Relaxed point defects in TlKGeTe5 (I4/mcm)

Each is one defect in a periodic cell, named by the atoms that it adds and removes. Nearby atoms may have rearranged, and its site needn't be the most stable one. Unless it was free, the lattice is the bulk crystal's, which may come from another functional.

One Tl vacancy (Ge6K6Te30Tl5, charge +1), relaxed in r2SCAN+rVV10:
47
Lattice="4.1862 4.1862 7.5363 -8.3724 8.3724 0 -12.5586 -4.1862 7.5363" pbc="T T T"
K -8.294 8.324 0.255
Te -5.635 1.487 2.129
Te -11.073 6.837 2.078
Te -1.431 2.69 2.152
Te -6.917 5.685 2.36
Ge -4.147 -0.024 3.679
Tl -8.377 0.019 3.791
Ge -8.415 4.131 3.838
Tl -4.138 4.147 3.757
Ge 0.019 4.151 3.774
Ge -4.237 8.38 3.797
Te -14.019 6.853 5.233
Te -2.617 1.397 5.259
Te -11.098 1.465 5.331
Te -5.7 6.81 5.298
Te -6.883 2.665 5.39
Te 1.495 2.65 5.357
Te -9.965 5.572 5.382
Te -1.421 5.62 5.416
K -8.376 8.268 7.257
K -4.121 4.116 7.513
K -12.633 4.163 7.541
Te -8.299 4.288 7.533
Te 0.319 4.388 7.506
Te -12.461 8.34 7.459
K -8.439 -0.034 7.564
K -16.729 0.127 7.554
Te -12.684 0.105 7.557
Te -16.794 4.234 7.567
Te -4.016 8.146 7.6
Te -14.053 6.992 9.643
Te -6.904 2.729 9.656
Te -15.299 2.759 9.712
Te -9.897 5.68 9.686
Te -5.659 6.866 9.688
Te -11.079 1.55 9.819
Te -2.665 1.538 9.755
Te -18.338 5.658 9.82
Tl -8.368 8.316 11.218
Tl -8.38 -0.035 11.341
Ge -8.391 4.198 11.26
Tl -12.651 4.257 11.318
Ge -12.582 8.423 11.285
Te -9.894 2.713 12.818
Te -5.71 1.481 12.905
Te -11.1 6.958 12.877
Te -15.351 5.66 12.98

One Tl vacancy (Ge6K6Te30Tl5, charge -1), relaxed in r2SCAN+rVV10:
47
Lattice="4.1862 4.1862 7.5363 -8.3724 8.3724 0 -12.5586 -4.1862 7.5363" pbc="T T T"
K -4.196 4.195 0.022
K -8.381 8.349 0.21
Te -11.023 6.876 2.142
Te -5.665 1.466 2.161
Te -1.468 2.697 2.177
Te -6.903 5.766 2.332
Ge -4.132 -0.009 3.717
Ge -8.395 4.192 3.802
Tl -4.14 4.178 3.767
Ge -0.013 4.155 3.802
Te -5.744 6.886 5.235
Te -2.632 1.426 5.322
Te 1.498 2.634 5.311
Te -14.04 6.88 5.268
Te -11.086 1.448 5.381
Te -6.883 2.685 5.353
Te -1.459 5.649 5.419
Te -9.88 5.656 5.396
K -8.372 8.362 7.313
Te -4.156 0.053 7.497
Te 0.054 4.131 7.53
Te -16.74 4.231 7.55
K -12.563 4.171 7.522
Te -8.426 4.157 7.523
K -4.181 4.185 7.503
Te -4.156 8.358 7.543
Te -12.593 -0.016 7.553
K -8.393 -0.009 7.556
Te -15.254 2.73 9.661
Te -6.876 2.717 9.659
Te -18.289 5.66 9.743
Te -9.879 5.674 9.709
Te -14.019 6.937 9.667
Te -5.657 6.922 9.68
Te -11.068 1.5 9.802
Te -2.67 1.525 9.8
Tl -8.341 -0.061 11.342
Ge -16.747 4.19 11.277
Tl -12.616 4.213 11.305
Ge -8.358 4.185 11.272
Tl -4.24 4.215 11.294
Ge -12.571 8.382 11.322
Tl -8.305 8.357 11.255
Te -9.879 2.668 12.803
Te -5.685 1.469 12.946
Te -15.265 5.634 12.915
Te -11.062 6.891 12.886

One Ge vacancy (Ge5K6Te30Tl6, charge +2), relaxed in r2SCAN+rVV10:
47
Lattice="4.1862 4.1862 7.5363 -8.3724 8.3724 0 -12.5586 -4.1862 7.5363" pbc="T T T"
Te -1.77 2.565 1.86
Te -11.004 6.971 2.2
Te -6.776 5.721 2.323
Te -5.642 1.481 2.379
Tl -12.419 4.148 3.773
Ge -8.301 4.145 3.768
Tl -4.04 4.214 3.842
Tl -8.388 8.473 3.763
Ge -4.065 -0.033 3.907
Te -0.227 3.991 3.987
Te -6.773 2.542 5.171
Te -13.979 6.796 5.35
Te -5.659 6.912 5.265
Te -11.057 1.375 5.389
Te -9.752 5.603 5.412
Te -2.599 1.474 5.486
Te -1.705 5.928 5.884
Te -12.606 -0.09 7.528
K -8.339 -0.013 7.486
K -16.715 0.294 7.533
K -20.813 4.14 7.541
K -12.528 4.122 7.543
Te -16.633 4.15 7.51
Te -3.894 8.152 7.506
K -4.357 3.976 7.6
Te -8.371 4.114 7.576
Te -12.48 8.283 7.617
K -8.346 8.29 7.602
Te 0.248 4.726 7.73
Te -18.156 5.634 9.558
Te -5.549 6.903 9.624
Te -15.174 2.707 9.74
Te -9.803 5.543 9.672
Te -13.997 6.904 9.71
Te -2.608 1.47 9.813
Te -6.937 2.551 9.756
Te -11.171 1.393 9.906
Ge -16.696 4.211 11.239
Tl -8.399 -0.082 11.308
Ge -8.341 4.073 11.346
Tl -4.286 4.071 11.302
Ge -12.503 8.34 11.333
Tl -12.628 4.169 11.375
Te -10.943 6.837 12.799
Te -9.902 2.625 12.899
Te -15.271 5.693 12.879
Te -5.64 1.38 12.968

One Ge vacancy (Ge5K6Te30Tl6, charge -2), relaxed in r2SCAN+rVV10:
47
Lattice="4.1862 4.1862 7.5363 -8.3724 8.3724 0 -12.5586 -4.1862 7.5363" pbc="T T T"
K -4.44 4.299 0.085
Te -1.84 2.524 1.676
Te -5.629 1.305 2.041
Te -11.074 6.785 2.181
Te -6.894 5.821 2.307
Tl -8.578 8.668 3.557
Ge -4.146 -0.063 3.714
Tl -8.329 0.089 3.741
Tl -12.447 4.116 3.801
Ge -8.343 4.229 3.805
Tl -3.866 4.171 3.751
Te 1.304 3.156 4.615
Te -5.771 7.02 5.223
Te -6.766 2.727 5.26
Te -14.057 6.811 5.292
Te -10.913 1.446 5.384
Te -2.725 1.46 5.372
Te -9.824 5.665 5.459
Te -1.791 5.861 5.754
Te -0.158 4.132 7.184
K 3.903 4.034 7.407
K -12.541 4.114 7.526
Te -16.655 4.155 7.547
K -4.309 4.256 7.525
Te -12.521 8.296 7.548
K -8.432 8.388 7.537
Te -4.356 8.601 7.538
K -8.289 0.109 7.557
Te -8.354 4.167 7.556
Te -12.553 -0.058 7.86
Te -18.19 5.712 9.575
Te -15.193 2.72 9.733
Te -6.745 2.731 9.696
Te -9.826 5.572 9.745
Te -13.953 6.827 9.706
Te -5.635 6.995 9.665
Te -2.651 1.446 9.829
Te -11.185 1.169 10.423
Ge -16.719 4.263 11.243
Tl -8.131 0.063 11.27
Ge -8.227 4.165 11.362
Ge -12.495 8.281 11.368
Tl -12.606 3.97 11.512
Te -15.277 5.732 12.873
Te -10.981 6.748 12.875
Te -5.574 1.436 12.985
Te -9.724 2.758 13.02

One Ge vacancy (Ge5K6Te30Tl6, charge -4), relaxed in r2SCAN+rVV10:
47
Lattice="4.1862 4.1862 7.5363 -8.3724 8.3724 0 -12.5586 -4.1862 7.5363" pbc="T T T"
Te -1.73 2.502 1.632
Te -11.173 6.791 2.217
Te -5.743 1.417 2.262
Te -6.819 5.755 2.291
Tl -8.529 8.721 3.602
Tl -3.729 4.115 3.676
Ge -4.216 -0.043 3.769
Tl -8.387 0.056 3.817
Ge -8.317 4.245 3.815
Tl -12.499 4.16 3.863
Te -5.668 6.899 5.215
Te 1.438 2.669 5.3
Te -2.722 1.425 5.402
Te -10.979 1.491 5.36
Te -6.773 2.789 5.382
Te -9.761 5.732 5.44
Te -14.099 6.826 5.397
Te -1.617 5.761 5.57
Te -0.172 4.01 7.198
K -8.209 8.469 7.424
Te -8.191 4.337 7.529
K -4.139 4.311 7.504
Te -4.213 8.441 7.55
K -4.437 12.317 7.477
K -8.427 0.166 7.592
Te -16.804 4.135 7.553
K -12.318 4.115 7.619
Te -12.581 8.314 7.612
K -0.21 8.292 7.551
Te -12.581 0.046 7.711
Te -15.2 2.72 9.622
Te -11.033 1.516 9.693
Te -6.734 2.775 9.659
Te -18.268 5.711 9.705
Te -9.781 5.79 9.74
Te -14.074 6.869 9.719
Te -5.623 6.988 9.72
Te -2.72 1.451 9.901
Ge -16.701 4.22 11.232
Tl -8.606 0.041 11.285
Ge -8.274 4.234 11.265
Tl -12.52 3.87 11.354
Ge -12.64 8.314 11.409
Te -9.777 2.75 12.776
Te -15.246 5.669 12.855
Te -5.786 1.419 12.994
Te -11.103 6.826 12.958

One Ge vacancy (Ge5K6Te30Tl6, charge +3, atomic moments summing to 0.6 μB), relaxed in r2SCAN+rVV10:
47
Lattice="4.1862 4.1862 7.5363 -8.3724 8.3724 0 -12.5586 -4.1862 7.5363" pbc="T T T"
Te -1.774 2.552 1.88
Te -11.028 7.025 2.172
Te -6.758 5.735 2.34
Te -5.674 1.5 2.404
Tl -12.412 4.177 3.747
Ge -8.29 4.147 3.762
Tl -4.053 4.22 3.828
Tl -8.388 8.464 3.772
Ge -4.075 0.002 3.91
Te -0.275 3.933 4.071
Te -6.776 2.555 5.184
Te -5.671 6.903 5.227
Te -13.979 6.809 5.339
Te -11.098 1.374 5.409
Te -9.748 5.615 5.388
Te -2.592 1.495 5.503
Te -1.794 5.928 5.932
Te -3.882 8.143 7.445
K -8.312 -0.011 7.473
K -16.741 0.335 7.513
K -20.809 4.085 7.535
Te -16.594 4.175 7.495
K -12.503 4.163 7.523
Te -12.559 -0.166 7.59
K -4.358 3.973 7.612
Te -8.34 4.162 7.57
Te -12.531 8.324 7.64
K -8.347 8.271 7.598
Te 0.24 4.78 7.741
Te -18.152 5.621 9.541
Te -5.534 6.927 9.598
Te -6.94 2.57 9.742
Te -15.142 2.702 9.706
Te -9.811 5.525 9.695
Te -13.968 6.878 9.718
Te -2.62 1.481 9.823
Te -11.215 1.329 9.983
Ge -16.693 4.182 11.197
Tl -8.365 -0.078 11.254
Tl -4.293 4.074 11.322
Ge -12.483 8.329 11.345
Tl -12.601 4.142 11.386
Ge -8.351 4.054 11.356
Te -15.287 5.702 12.815
Te -10.903 6.833 12.79
Te -9.872 2.566 12.92
Te -5.642 1.363 12.962

One Ge vacancy (Ge5K6Te30Tl6, charge -1, atomic moments summing to 0.6 μB), relaxed in r2SCAN+rVV10:
47
Lattice="4.1862 4.1862 7.5363 -8.3724 8.3724 0 -12.5586 -4.1862 7.5363" pbc="T T T"
K -4.375 4.395 0.085
Te -1.9 2.521 1.724
Te -5.614 1.375 2.102
Te -11.095 6.771 2.128
Te -6.87 5.776 2.27
Tl -8.547 8.576 3.536
Ge -4.129 -0.079 3.704
Tl -8.341 0.096 3.751
Tl -12.42 4.11 3.803
Ge -8.313 4.197 3.792
Tl -3.715 4.224 3.821
Te 1.279 3.131 4.652
Te -6.722 2.711 5.248
Te -5.789 6.993 5.178
Te -14.049 6.813 5.263
Te -10.953 1.4 5.438
Te -2.664 1.4 5.366
Te -9.786 5.639 5.438
Te -1.717 5.953 5.769
Te -0.262 4.134 7.24
K 3.939 4.05 7.411
Te -16.66 4.192 7.519
K -12.543 4.184 7.5
K -4.29 4.255 7.537
Te -12.503 8.294 7.53
Te -4.377 8.582 7.511
K -8.267 0.117 7.554
Te -8.339 4.128 7.561
K -8.426 8.298 7.565
Te -12.674 -0.036 7.893
Te -18.192 5.725 9.582
Te -15.177 2.743 9.701
Te -6.782 2.706 9.73
Te -9.814 5.561 9.745
Te -13.984 6.864 9.697
Te -5.622 6.962 9.673
Te -2.64 1.458 9.809
Te -11.249 1.132 10.472
Ge -16.726 4.246 11.22
Tl -8.174 0.048 11.302
Ge -12.504 8.31 11.339
Tl -12.595 4.091 11.439
Ge -8.257 4.146 11.388
Te -10.995 6.778 12.848
Te -15.299 5.707 12.877
Te -5.58 1.452 12.965
Te -9.793 2.742 13.008

One Ge vacancy (Ge5K6Te30Tl6, charge -3, atomic moments summing to 0.6 μB), relaxed in r2SCAN+rVV10:
47
Lattice="4.1862 4.1862 7.5363 -8.3724 8.3724 0 -12.5586 -4.1862 7.5363" pbc="T T T"
Te -1.792 2.464 1.589
Te -11.142 6.802 2.226
Te -5.707 1.442 2.258
Te -6.834 5.785 2.308
Tl -8.546 8.789 3.593
Tl -3.811 4.109 3.703
Ge -4.205 -0.044 3.769
Tl -8.375 0.066 3.803
Ge -8.315 4.244 3.818
Tl -12.486 4.149 3.866
Te -5.676 6.909 5.207
Te 1.422 2.715 5.263
Te -2.726 1.43 5.414
Te -10.976 1.458 5.388
Te -6.781 2.789 5.389
Te -9.756 5.735 5.438
Te -14.094 6.828 5.373
Te -1.625 5.773 5.592
Te -0.158 4.038 7.178
K -8.209 8.435 7.448
Te -16.787 4.129 7.531
Te -8.243 4.295 7.544
K -4.171 4.334 7.533
K -0.243 8.375 7.547
Te -4.213 8.473 7.536
K -4.392 12.303 7.477
K -8.408 0.168 7.593
K -12.315 4.144 7.62
Te -12.573 8.296 7.609
Te -12.634 0.05 7.735
Te -15.205 2.71 9.623
Te -6.741 2.75 9.669
Te -18.251 5.725 9.687
Te -14.05 6.842 9.727
Te -5.605 6.987 9.718
Te -11.108 1.468 9.752
Te -9.791 5.759 9.765
Te -2.698 1.442 9.877
Ge -16.708 4.219 11.215
Tl -8.478 0.046 11.262
Ge -8.264 4.214 11.283
Tl -12.528 3.832 11.362
Ge -12.615 8.312 11.39
Te -9.778 2.718 12.779
Te -15.26 5.683 12.839
Te -11.091 6.818 12.944
Te -5.75 1.419 12.979

One Te vacancy (Ge6K6Te29Tl6, charge -2), relaxed in r2SCAN+rVV10:
47
Lattice="4.1862 4.1862 7.5363 -8.3724 8.3724 0 -12.5586 -4.1862 7.5363" pbc="T T T"
Te -1.547 2.61 2.084
Te -11.078 6.887 2.091
Te -5.717 1.468 2.155
Te -6.86 5.711 2.297
Ge -4.18 -0.008 3.707
Tl -4.09 4.116 3.703
Tl -8.471 8.414 3.739
Tl -8.472 0.065 3.831
Tl -12.459 4.147 3.797
Ge -8.376 4.196 3.835
Te -14.075 6.851 5.241
Te 1.471 2.68 5.27
Te -1.507 5.58 5.326
Te -5.635 6.885 5.292
Te -2.733 1.428 5.39
Te -6.839 2.715 5.384
Te -9.85 5.677 5.446
Te -11.014 1.571 5.452
Te -0.024 4.152 7.441
Te -16.741 4.187 7.535
K -4.182 4.185 7.534
Te -12.589 8.33 7.529
K -0.031 8.333 7.497
K -8.36 8.372 7.532
Te -4.15 8.409 7.543
K -4.199 12.503 7.481
K -8.349 0.045 7.571
K -12.544 4.241 7.593
Te -8.343 4.223 7.63
Te -11.272 1.296 9.446
Te -15.221 2.722 9.648
Te -6.869 2.787 9.743
Te -18.237 5.677 9.747
Te -14.116 6.877 9.749
Te -5.632 6.945 9.686
Te -2.732 1.487 9.776
Te -9.839 5.691 9.803
Ge -12.627 -0.086 11.126
Tl -8.63 0.312 11.289
Tl -12.301 3.871 11.323
Ge -16.671 4.209 11.286
Ge -12.627 8.345 11.317
Ge -8.304 4.265 11.483
Te -15.185 5.674 12.858
Te -11.062 6.88 12.861
Te -5.703 1.458 12.957
Te -9.659 2.887 13.165

One interstitial K atom (Ge6K7Te30Tl6, charge +1), relaxed in r2SCAN+rVV10:
49
Lattice="4.1862 4.1862 7.5363 -8.3724 8.3724 0 -12.5586 -4.1862 7.5363" pbc="T T T"
Te -5.695 1.531 2.164
Te -1.525 2.722 2.175
Te -11.077 6.897 2.15
Te -6.696 5.844 2.37
Ge -4.221 -0.013 3.697
Tl -8.384 8.474 3.726
Tl -4.087 4.177 3.813
Ge -0.041 4.174 3.803
Tl -12.454 4.205 3.86
Ge -8.156 4.408 4.024
Te -5.54 7.066 5.093
Te -2.7 1.354 5.324
Te 1.496 2.701 5.339
Te -14.12 6.869 5.25
Te -11.128 1.364 5.363
Te -1.485 5.685 5.413
Te -6.823 2.68 5.51
Te -9.736 5.794 5.648
K -8.425 -0.194 7.513
Te -12.62 -0.057 7.51
Te -9.007 3.62 7.548
K -3.648 3.77 7.537
Te -16.856 4.049 7.485
K -12.745 4.21 7.514
Te 0.029 4.223 7.534
K 4.119 4.191 7.511
Te -12.548 8.323 7.517
K -6.588 5.516 7.647
Te -4.057 8.558 7.581
K -8.509 8.73 7.557
Te -6.933 2.624 9.568
Te -15.195 2.698 9.592
Te -18.212 5.696 9.623
Te -9.841 5.653 9.6
Te -14.059 6.906 9.663
Te -11.109 1.442 9.759
Te -2.663 1.449 9.882
Te -5.491 7.294 9.95
Ge -16.551 4.333 11.142
Ge -8.375 4.129 11.212
Tl -12.56 4.201 11.25
Tl -8.339 -0.027 11.279
Tl -4.259 4.299 11.258
Ge -12.604 8.312 11.338
Te -9.915 2.625 12.733
Te -5.713 1.432 12.915
Te -15.157 5.713 12.894
Te -11.055 6.834 12.852
K -12.531 4.154 15.051

One interstitial Tl atom (Ge6K6Te30Tl7, charge +1), relaxed in r2SCAN+rVV10:
49
Lattice="4.1862 4.1862 7.5363 -8.3724 8.3724 0 -12.5586 -4.1862 7.5363" pbc="T T T"
K -8.358 8.348 0.034
Te -11.123 6.879 2.121
Te -1.556 2.657 2.199
Te -6.847 5.701 2.34
Te -5.701 1.55 2.367
Tl -8.462 0.05 3.839
Ge -4.191 -0.02 3.796
Tl -12.497 4.144 3.818
Ge -0.082 4.108 3.833
Tl -8.443 8.337 3.791
Tl -4.102 4.156 3.857
Ge -8.398 4.256 3.897
Te -1.473 5.732 5.315
Te -14.101 6.865 5.32
Te -5.673 6.899 5.304
Te -11.206 1.424 5.448
Te -2.664 1.355 5.423
Te -6.808 2.705 5.403
Te -9.924 5.691 5.418
Te 1.436 2.657 5.484
K -12.979 4.344 7.542
K -8.478 -0.222 7.552
Te -12.702 -0.069 7.56
Te -4.236 0.024 7.58
Tl -9.629 3.431 7.598
K -3.408 4.039 7.574
Te -16.823 4.094 7.553
Te 0.153 4.265 7.562
Te -6.689 4.574 7.608
K -8.412 8.27 7.595
Te -4.125 8.344 7.575
K -0.049 8.304 7.568
Te -15.362 2.718 9.642
Te -14.162 6.972 9.697
Te -11.156 1.396 9.783
Te -6.836 2.767 9.797
Te -18.385 5.709 9.8
Te -9.953 5.751 9.758
Te -5.602 6.936 9.774
Te -2.724 1.491 9.895
Tl -12.633 4.216 11.241
Ge -8.506 4.246 11.298
Ge -16.797 4.255 11.272
Tl -8.463 -0.116 11.357
Ge -12.695 8.382 11.351
Te -9.982 2.647 12.763
Te -5.854 1.494 12.857
Te -15.287 5.631 12.922
Te -11.196 6.886 12.937

One interstitial Tl atom (Ge6K6Te30Tl7, charge +3), loosely relaxed in r2SCAN+rVV10:
49
Lattice="4.1862 4.1862 7.5363 -8.3724 8.3724 0 -12.5586 -4.1862 7.5363" pbc="T T T"
K -8.347 8.345 0.119
Te -1.503 2.697 2.026
Te -5.627 1.521 2.103
Te -11.039 6.861 2.051
Te -7.009 5.481 2.171
Ge -4.065 0.065 3.614
Ge 0.016 4.03 3.713
Tl -4.174 4.168 3.698
Tl -8.428 8.226 3.737
Tl -8.274 0.032 3.774
Tl -12.467 4.229 3.826
Ge -4.493 8.264 3.835
Ge -8.428 4.079 3.867
Te -2.513 1.565 5.154
Te 1.544 2.63 5.302
Te -1.358 5.638 5.288
Te -5.876 6.601 5.285
Te -13.817 7.006 5.322
Te -10.946 1.491 5.43
Te -6.794 2.658 5.36
Te -9.841 5.593 5.49
K -8.325 -0.019 7.397
Te -12.021 8.503 7.355
K -16.776 0.09 7.517
Te -12.669 0.17 7.503
K -4.019 4.05 7.506
K -12.587 4.212 7.491
Te 0.09 4.22 7.45
Te -16.738 4.266 7.539
K -8.265 8.303 7.544
Te -8.3 4.113 7.566
Te -4.263 7.84 7.663
Te -13.914 7.457 9.41
Te -10.925 1.247 9.612
Te -6.723 2.666 9.651
Te -18.315 5.683 9.724
Te -15.326 2.852 9.778
Te -9.771 5.578 9.798
Te -5.769 6.742 9.833
Te -2.393 1.697 9.868
Tl -13.807 5.231 11.115
Tl -8.225 -0.147 11.3
Tl -11.709 3.458 11.331
Ge -8.105 4.169 11.291
Ge -12.402 8.628 11.303
Te -11.1 6.922 12.812
Te -5.654 1.508 12.938
Te -9.508 2.567 12.949
Te -15.697 5.563 13.179

One interstitial Tl atom (Ge6K6Te30Tl7, charge -1), loosely relaxed in r2SCAN+rVV10:
49
Lattice="4.1862 4.1862 7.5363 -8.3724 8.3724 0 -12.5586 -4.1862 7.5363" pbc="T T T"
K -8.315 8.361 0.077
Te -5.759 1.491 2.114
Te -11.031 6.962 2.248
Te -1.52 2.617 2.276
Te -6.875 5.715 2.309
Ge -4.243 0.05 3.745
Ge -8.382 4.119 3.799
Tl -4.205 4.174 3.773
Ge -0.033 4.057 3.911
Tl -8.335 8.419 3.88
Te -6.956 2.572 5.324
Te -14.108 6.871 5.262
Te -5.629 6.904 5.312
Te -11.212 1.3 5.422
Te -2.841 1.526 5.412
Te 1.584 2.668 5.444
Te -9.896 5.693 5.36
Te -1.533 5.595 5.477
Te -7.868 5.893 7.305
K -12.691 4.298 7.52
Te -4.177 8.457 7.531
K -8.276 -0.341 7.615
Te -12.644 -0.184 7.587
K -16.673 -0.029 7.561
Te -4.221 -0.001 7.584
Tl -9.232 3.064 7.587
Te -16.701 4.127 7.588
K -4.422 4.144 7.556
Te 0.044 4.292 7.595
K -8.625 9.097 7.633
Te -15.08 2.624 9.616
Te -6.96 2.621 9.697
Te -5.789 6.984 9.669
Te -11.115 1.324 9.841
Te -18.165 5.606 9.783
Te -10.009 5.571 9.828
Te -13.987 6.838 9.763
Te -2.73 1.529 9.909
Ge -8.462 4.027 11.276
Ge -16.529 4.13 11.3
Tl -12.597 4.124 11.327
Tl -4.388 4.239 11.287
Tl -8.395 8.183 11.323
Tl -8.271 -0.114 11.359
Ge -12.558 8.302 11.427
Te -9.946 2.49 12.837
Te -5.664 1.401 13.033
Te -15.085 5.65 13.035
Te -11.008 6.83 12.973

One interstitial Tl atom (Ge6K6Te30Tl7, charge -3), relaxed in r2SCAN+rVV10:
49
Lattice="4.1862 4.1862 7.5363 -8.3724 8.3724 0 -12.5586 -4.1862 7.5363" pbc="T T T"
K -4.163 4.167 0.028
K -8.254 8.308 0.098
Te -5.734 1.479 2.138
Te -11.016 6.911 2.215
Te -1.503 2.591 2.27
Te -6.873 5.715 2.337
Ge -4.215 0.021 3.753
Tl -4.202 4.186 3.756
Ge -8.441 4.102 3.874
Ge -0.056 4.068 3.925
Tl -8.369 8.312 3.931
Te -5.652 6.849 5.342
Te -14.106 6.859 5.274
Te -11.235 1.349 5.413
Te -2.829 1.54 5.403
Te -6.856 2.57 5.387
Te -1.59 5.621 5.439
Te -10.064 5.703 5.37
Te 1.569 2.644 5.452
K -12.65 4.343 7.448
Tl -9.166 3.157 7.512
Te -7.627 5.937 7.457
K -8.289 -0.268 7.598
Te -12.609 -0.188 7.598
Te -4.254 0.031 7.595
K -4.431 4.144 7.567
Te -16.69 4.189 7.583
Te 0.072 4.268 7.618
Te -4.18 8.443 7.567
K -8.695 9.054 7.615
Te -14.993 2.653 9.498
Te -6.96 2.608 9.732
Te -10.018 5.51 9.748
Te -14.025 6.861 9.744
Te -5.805 6.887 9.658
Te -18.149 5.622 9.779
Te -11.102 1.335 9.864
Te -2.779 1.552 9.889
Ge -16.524 4.048 11.266
Ge -8.477 4.039 11.271
Tl -12.607 4.129 11.283
Tl -4.354 4.282 11.334
Tl -8.357 8.201 11.252
Tl -8.301 -0.132 11.375
Ge -12.599 8.326 11.428
Te -9.953 2.516 12.874
Te -5.716 1.444 13.035
Te -15.086 5.621 12.996
Te -11.042 6.855 12.965

One interstitial Tl atom (Ge6K6Te30Tl7, charge +2, atomic moments summing to 0.6 μB), loosely relaxed in r2SCAN+rVV10:
49
Lattice="4.1862 4.1862 7.5363 -8.3724 8.3724 0 -12.5586 -4.1862 7.5363" pbc="T T T"
K -8.313 8.325 0.104
Te -1.474 2.675 2.037
Te -5.601 1.491 2.093
Te -10.996 6.847 2.06
Te -7.014 5.465 2.166
Ge -4.007 0.074 3.623
Ge 0.039 4.012 3.722
Tl -4.166 4.147 3.683
Tl -8.378 8.218 3.717
Tl -8.265 0.033 3.797
Tl -12.494 4.226 3.826
Ge -4.396 8.233 3.834
Ge -8.424 4.066 3.875
Te -2.429 1.606 5.102
Te 1.569 2.597 5.298
Te -1.395 5.573 5.324
Te -5.848 6.602 5.268
Te -10.983 1.537 5.409
Te -6.794 2.65 5.375
Te -13.78 7.061 5.355
Te -9.841 5.589 5.493
Te -3.655 0.261 7.347
K -8.419 0.019 7.396
Te -12.618 0.14 7.517
K -4.084 4.095 7.521
Te -16.737 4.212 7.516
K -12.62 4.185 7.512
Te 0.091 4.152 7.453
Te -8.317 4.119 7.58
K -8.264 8.286 7.55
Te -4.37 7.91 7.669
Te -13.968 7.621 9.311
Te -10.908 1.262 9.671
Te -6.766 2.669 9.679
Te -15.298 2.758 9.737
Te -18.245 5.659 9.733
Te -2.387 1.734 9.85
Te -9.828 5.588 9.772
Te -5.79 6.714 9.901
Tl -13.81 5.323 10.979
Tl -8.205 -0.173 11.336
Ge -8.159 4.193 11.291
Ge -12.417 8.657 11.262
Tl -11.833 3.408 11.469
Te -11.141 6.889 12.743
Te -5.633 1.522 12.948
Te -9.488 2.553 12.958
Te -15.616 5.522 13.198
K -12.615 4.259 15.06

One interstitial Tl atom (Ge6K6Te30Tl7, charge -2, atomic moments summing to 0.6 μB), relaxed in r2SCAN+rVV10:
49
Lattice="4.1862 4.1862 7.5363 -8.3724 8.3724 0 -12.5586 -4.1862 7.5363" pbc="T T T"
K -4.143 4.17 0.031
K -8.299 8.342 0.082
Te -5.741 1.482 2.128
Te -11.024 6.939 2.228
Te -1.517 2.617 2.269
Te -6.889 5.716 2.323
Ge -4.225 0.034 3.753
Ge -8.425 4.116 3.846
Tl -4.214 4.186 3.765
Ge -0.044 4.071 3.911
Tl -8.361 8.366 3.9
Te -6.903 2.562 5.35
Te -14.092 6.861 5.28
Te -5.652 6.88 5.32
Te -11.215 1.313 5.411
Te -2.833 1.541 5.404
Te 1.575 2.658 5.436
Te -9.988 5.692 5.393
Te -1.558 5.61 5.463
Te -7.729 5.925 7.403
Tl -9.179 3.112 7.533
K -12.661 4.279 7.504
K -8.281 -0.306 7.606
Te -12.631 -0.18 7.586
Te -4.223 0.012 7.591
K -4.433 4.143 7.559
Te -16.698 4.16 7.593
Te 0.065 4.281 7.608
Te -4.193 8.448 7.553
K -8.655 9.08 7.615
Te -15.06 2.64 9.578
Te -5.824 6.93 9.647
Te -6.951 2.602 9.714
Te -13.996 6.847 9.748
Te -11.109 1.337 9.841
Te -10.007 5.54 9.783
Te -18.165 5.624 9.774
Te -2.74 1.539 9.9
Ge -8.463 4.028 11.263
Ge -16.542 4.107 11.291
Tl -12.603 4.131 11.31
Tl -4.367 4.253 11.301
Tl -8.375 8.19 11.299
Tl -8.278 -0.124 11.361
Ge -12.567 8.311 11.426
Te -9.946 2.501 12.843
Te -5.681 1.419 13.031
Te -15.088 5.638 13.022
Te -11.024 6.839 12.979

One interstitial Ge atom (Ge7K6Te30Tl6, charge +2), relaxed in r2SCAN+rVV10:
49
Lattice="4.1862 4.1862 7.5363 -8.3724 8.3724 0 -12.5586 -4.1862 7.5363" pbc="T T T"
Te -1.52 2.691 2.12
Te -11.116 6.935 2.078
Te -5.752 1.573 2.345
Te -6.899 5.713 2.328
Tl -8.486 0.031 3.822
Ge -4.187 0.009 3.751
Tl -12.53 4.225 3.754
Ge -8.384 4.157 3.815
Tl -4.079 4.216 3.755
Tl -8.468 8.371 3.769
Ge -4.27 8.438 3.78
Te -6.702 2.592 5.213
Te -1.463 5.749 5.277
Te -14.092 6.88 5.262
Te -5.694 6.87 5.32
Te -2.69 1.413 5.384
Te -11.2 1.555 5.417
Te 1.398 2.742 5.389
Te -9.898 5.581 5.475
K -8.497 -0.111 7.53
Te -12.68 0.023 7.497
Te -4.206 0.012 7.546
K -3.655 4.176 7.519
K 4.17 4.186 7.529
Te -7.136 4.316 7.544
Te 0.052 4.291 7.481
K -13.044 4.365 7.533
K -8.384 8.42 7.532
K -0.057 8.359 7.541
Ge -9.737 3.822 7.575
Te -16.859 4.163 7.556
Te -4.168 8.373 7.556
Te -15.385 2.786 9.639
Te -9.892 5.706 9.609
Te -11.138 1.529 9.682
Te -5.643 6.903 9.716
Te -14.165 7.018 9.683
Te -2.732 1.531 9.838
Te -6.801 2.676 9.823
Te -18.405 5.705 9.816
Ge -12.624 0.014 11.242
Tl -12.65 4.302 11.238
Tl -8.482 -0.063 11.32
Ge -8.425 4.258 11.283
Ge -12.7 8.438 11.324
Te -9.968 2.727 12.727
Te -5.875 1.532 12.846
Te -15.32 5.667 12.923
Te -11.215 6.952 12.924
